Relaxed surfaces of CuGe6Te7 (P-1)

Miller indices refer to the conventional cell with roughly a = 10.5 Å, b = 10.5 Å, c = 8.6 Å, alpha = 95.0°, beta = 74.7°, gamma = 120.0°. A slab's termination, or an adsorbate's site, needn't be the most stable one. Unless it was free, the lattice is the bulk crystal's, which may come from another functional.

A (001) slab (4 Cu, 24 Ge and 28 Te atoms), relaxed in r2SCAN+rVV10:
56
Lattice="10.5372 0 0 -5.276 9.1519 0 0 0 27.4218" pbc="T T F"
Te 1.138 0.301 7.148
Te 4.147 2.853 7.135
Te 3.222 6.727 7.135
Te 7.861 1.466 7.162
Te 0.328 4.127 7.163
Te 7.182 5.376 7.19
Te -0.495 8.052 7.237
Cu 5.58 7.186 7.747
Ge -0.406 1.936 8.61
Ge 6.383 3.262 8.627
Ge 2.595 4.566 8.622
Ge 1.822 8.468 8.638
Ge 3.341 0.748 8.652
Ge -1.142 5.806 8.692
Ge 4.837 4.863 10.529
Ge 1.085 6.293 10.539
Ge 4.039 8.953 10.488
Ge 5.582 1.047 10.551
Ge 1.79 2.348 10.551
Ge -1.952 3.674 10.577
Cu -2.687 7.567 11.531
Te 0.983 0.245 12
Te 7.846 1.479 12.019
Te 4.03 2.753 12.037
Te 0.318 4.15 12.02
Te 3.393 6.709 11.951
Te -0.309 8.037 12.044
Te 7.031 5.286 12.059
Te 5.602 1.084 15.385
Te 1.786 2.358 15.403
Te -1.888 3.592 15.422
Te 4.665 4.952 15.378
Te -2.675 7.703 15.362
Te 4.038 8.839 15.401
Te 0.963 6.28 15.47
Cu 7.043 5.422 15.891
Ge 1.047 0.163 16.844
Ge 7.842 1.488 16.871
Ge 4.05 2.79 16.871
Ge 0.317 4.036 16.934
Ge 3.271 6.696 16.883
Ge -0.481 8.126 16.893
Ge 5.498 7.183 18.729
Ge 3.249 0.575 18.795
Ge -0.499 1.901 18.811
Ge 6.291 3.089 18.769
Ge 2.534 4.521 18.784
Ge 1.761 8.423 18.8
Cu -1.224 5.802 19.674
Te 4.851 4.937 20.185
Te -2.825 7.613 20.232
Te 5.485 0.984 20.287
Te 1.771 2.371 20.26
Te 8.494 3.536 20.274
Te 1.134 6.261 20.287
Te 4.028 8.861 20.258
